Relaxed structures: P42/mnm ZnF2(100) on P2/c MgWO4(010)

3 cells of ZnF2(100) on 2 of MgWO4(010), with [010] along [100]; the film is strained by +4.5% and −0.6% in the plane and −2.7% along its normal. The learned potential PET-MAD placed the film on the substrate, for up to three pairs of terminations. DFT then relaxed up to 6 Å on each side of the interface, with the rest of the substrate held and the rest of the film rigid, and the same atoms of each slab alone.

The interface (48 F, 16 Mg, 64 O, 16 W and 24 Zn atoms), relaxed in r2SCAN+rVV10:
168
Lattice="4.658 0 0 0.075 9.815 0 0 0 53.76" pbc="T T F"
O 3.467 2.796 6.676
O 1.235 4.578 6.673
O 3.505 7.704 6.676
O 1.273 9.485 6.673
Mg 4.661 1.234 7.222
Mg 4.698 6.141 7.222
W 2.349 3.686 7.735
W 2.386 8.594 7.735
O 3.353 0.274 8.255
O 1.312 2.193 8.257
O 3.391 5.181 8.255
O 1.349 7.1 8.257
O 3.371 2.739 9.439
O 1.337 4.63 9.435
O 3.409 7.646 9.439
O 1.375 9.537 9.435
W 2.339 1.23 9.906
W 2.376 6.137 9.906
Mg 0.028 3.682 10.698
Mg 0.066 8.589 10.698
O 3.526 0.475 11.008
O 1.146 1.978 11.007
O 3.563 5.383 11.008
O 1.184 6.886 11.007
O 3.554 2.935 12.367
O 1.161 4.426 12.367
O 3.591 7.843 12.367
O 1.198 9.333 12.367
Mg 0.009 1.227 12.645
Mg 0.047 6.134 12.645
W 2.357 3.681 13.477
W 2.395 8.588 13.477
O 3.345 0.318 13.904
O 1.331 2.136 13.904
O 3.383 5.225 13.904
O 1.369 7.044 13.904
O 3.364 2.771 15.115
O 1.35 4.59 15.115
O 3.401 7.679 15.115
O 1.388 9.497 15.115
W 2.338 1.227 15.542
W 2.376 6.134 15.542
Mg 0.028 3.681 16.374
Mg 0.066 8.588 16.374
O 3.535 0.482 16.651
O 1.142 1.972 16.651
O 3.572 5.389 16.651
O 1.179 6.88 16.651
O 3.554 2.935 18.019
O 1.161 4.426 18.019
O 3.591 7.843 18.019
O 1.198 9.333 18.019
Mg 0.009 1.227 18.296
Mg 0.047 6.134 18.296
W 2.357 3.681 19.128
W 2.395 8.588 19.128
O 3.345 0.318 19.555
O 1.331 2.136 19.555
O 3.383 5.225 19.555
O 1.369 7.044 19.555
O 3.364 2.771 20.766
O 1.35 4.59 20.766
O 3.401 7.679 20.766
O 1.388 9.497 20.766
W 2.338 1.227 21.193
W 2.376 6.134 21.193
Mg 0.028 3.681 22.025
Mg 0.066 8.588 22.025
O 3.535 0.482 22.302
O 1.142 1.972 22.302
O 3.572 5.389 22.302
O 1.179 6.88 22.302
O 3.538 2.934 23.703
O 1.159 4.421 23.67
O 3.58 7.84 23.675
O 1.204 9.333 23.669
Mg 0.009 1.225 23.965
Mg 0.052 6.141 23.968
W 2.353 3.709 24.796
W 2.4 8.597 24.783
O 3.335 0.319 25.225
O 1.308 2.16 25.247
O 3.362 5.237 25.206
O 1.334 7.088 25.256
O 1.304 4.641 26.402
O 3.387 7.683 26.425
O 1.343 9.552 26.383
O 3.33 2.78 26.478
W 2.279 1.261 26.867
W 2.342 6.136 26.9
Mg 0.087 8.582 27.544
Mg 4.669 3.736 27.767
O 3.554 5.411 27.907
O 3.416 0.382 27.961
O 1.12 1.936 28.052
O 1.326 7.019 28.126
F 1.188 4.531 29.045
F 3.656 2.93 29.292
F 0.747 9.127 29.305
Zn 4.483 1.121 29.485
Zn 1.755 7.425 30.041
Zn 2.154 3.903 30.494
F 2.99 8.718 30.742
F 2.758 5.772 30.869
F 0.114 0.888 31.369
F 2.444 2.316 31.433
F 0.461 7.257 31.477
F 0.324 4.047 31.57
Zn 4.101 8.953 32.334
Zn 4.136 5.719 32.378
Zn 4.054 2.419 32.517
F 3.149 4.144 33.291
F 3.214 7.327 33.267
F 3.234 0.697 33.4
F 0.924 8.966 33.681
F 0.829 2.417 33.828
F 0.868 5.708 33.791
Zn 1.73 0.785 34.672
Zn 1.756 4.057 34.672
Zn 1.78 7.329 34.672
F 2.639 2.425 35.584
F 2.664 5.697 35.584
F 2.689 8.969 35.584
F 0.297 0.791 36.039
F 0.323 4.063 36.039
F 0.347 7.334 36.039
Zn 4.072 2.421 36.951
Zn 4.097 5.693 36.951
Zn 4.122 8.965 36.951
F 3.166 0.78 37.866
F 3.191 4.051 37.866
F 3.216 7.323 37.866
F 0.85 2.416 38.316
F 0.875 5.687 38.316
F 0.9 8.959 38.316
Zn 1.73 0.785 39.231
Zn 1.756 4.057 39.231
Zn 1.78 7.329 39.231
F 2.639 2.425 40.143
F 2.664 5.697 40.143
F 2.689 8.969 40.143
F 0.297 0.791 40.598
F 0.323 4.063 40.598
F 0.347 7.334 40.598
Zn 4.072 2.421 41.51
Zn 4.097 5.693 41.51
Zn 4.122 8.965 41.51
F 3.153 0.785 42.408
F 3.178 4.057 42.408
F 3.203 7.328 42.408
F 0.835 2.427 42.892
F 0.861 5.699 42.892
F 0.886 8.97 42.892
Zn 1.731 0.785 43.792
Zn 1.756 4.057 43.792
Zn 1.781 7.328 43.792
F 2.678 2.414 44.678
F 2.703 5.686 44.678
F 2.728 8.958 44.678
F 0.402 0.8 45.238
F 0.427 4.072 45.238
F 0.452 7.343 45.238
Zn 4.015 2.355 46.131
Zn 4.04 5.627 46.131
Zn 4.065 8.898 46.131
F 3.458 0.703 47.062
F 3.482 3.975 47.062
F 3.507 7.246 47.062

The strained slab of P42/mnm ZnF2(100) alone (48 F and 24 Zn atoms), relaxed in r2SCAN+rVV10:
72
Lattice="4.658 0 0 0.075 9.815 0 0 0 32" pbc="T T F"
F 1.132 2.268 7.036
F 1.155 5.539 7.036
F 1.182 8.811 7.036
Zn 1.638 0.661 7.969
Zn 1.664 3.932 7.97
Zn 1.687 7.204 7.97
F 2.753 2.465 8.852
F 2.778 5.737 8.851
F 2.802 9.009 8.853
F 0.332 0.781 9.431
F 0.357 4.053 9.431
F 0.381 7.325 9.433
Zn 4.06 2.428 10.313
Zn 4.084 5.699 10.314
Zn 4.109 8.972 10.313
F 3.138 0.803 11.205
F 3.163 4.073 11.206
F 3.189 7.346 11.205
F 0.826 2.43 11.687
F 0.85 5.701 11.687
F 0.876 8.973 11.686
Zn 1.717 0.792 12.584
Zn 1.742 4.064 12.584
Zn 1.767 7.335 12.584
F 2.626 2.432 13.496
F 2.651 5.704 13.496
F 2.676 8.976 13.496
F 0.284 0.798 13.951
F 0.309 4.069 13.951
F 0.334 7.341 13.951
Zn 4.059 2.428 14.863
Zn 4.084 5.7 14.863
Zn 4.109 8.971 14.863
F 3.152 0.786 15.777
F 3.177 4.058 15.777
F 3.202 7.33 15.777
F 0.837 2.423 16.228
F 0.861 5.694 16.228
F 0.886 8.966 16.228
Zn 1.717 0.792 17.142
Zn 1.742 4.064 17.142
Zn 1.767 7.335 17.142
F 2.626 2.432 18.054
F 2.651 5.704 18.054
F 2.676 8.976 18.054
F 0.284 0.798 18.509
F 0.309 4.069 18.509
F 0.334 7.341 18.509
Zn 4.059 2.428 19.421
Zn 4.084 5.7 19.421
Zn 4.109 8.971 19.421
F 3.14 0.792 20.32
F 3.165 4.064 20.32
F 3.19 7.335 20.32
F 0.822 2.434 20.804
F 0.847 5.705 20.804
F 0.872 8.977 20.804
Zn 1.718 0.792 21.703
Zn 1.743 4.064 21.703
Zn 1.768 7.335 21.703
F 2.664 2.421 22.589
F 2.689 5.693 22.589
F 2.714 8.964 22.589
F 0.388 0.807 23.15
F 0.413 4.078 23.15
F 0.438 7.35 23.15
Zn 4.001 2.362 24.043
Zn 4.026 5.633 24.043
Zn 4.051 8.905 24.043
F 3.444 0.71 24.974
F 3.469 3.981 24.974
F 3.494 7.253 24.974
